Relaxed surfaces of InSnSe (R-3m)

Miller indices refer to the conventional cell with roughly a = 4.2 Å, c = 36.9 Å. A slab's termination, or an adsorbate's site, needn't be the most stable one. Unless it was free, the lattice is the bulk crystal's, which may come from another functional.

A (0001) slab (2 In, 2 Se and 2 Sn atoms), relaxed in r2SCAN+rVV10:
6
Lattice="4.2927 0 0 -2.1463 3.7176 0 0 0 23.2375" pbc="T T F"
Se 0 0 7.157
In 2.146 1.239 8.253
Sn 2.146 1.239 11.048
Sn 0 2.478 12.19
In 0 2.478 14.984
Se 0 0 16.08
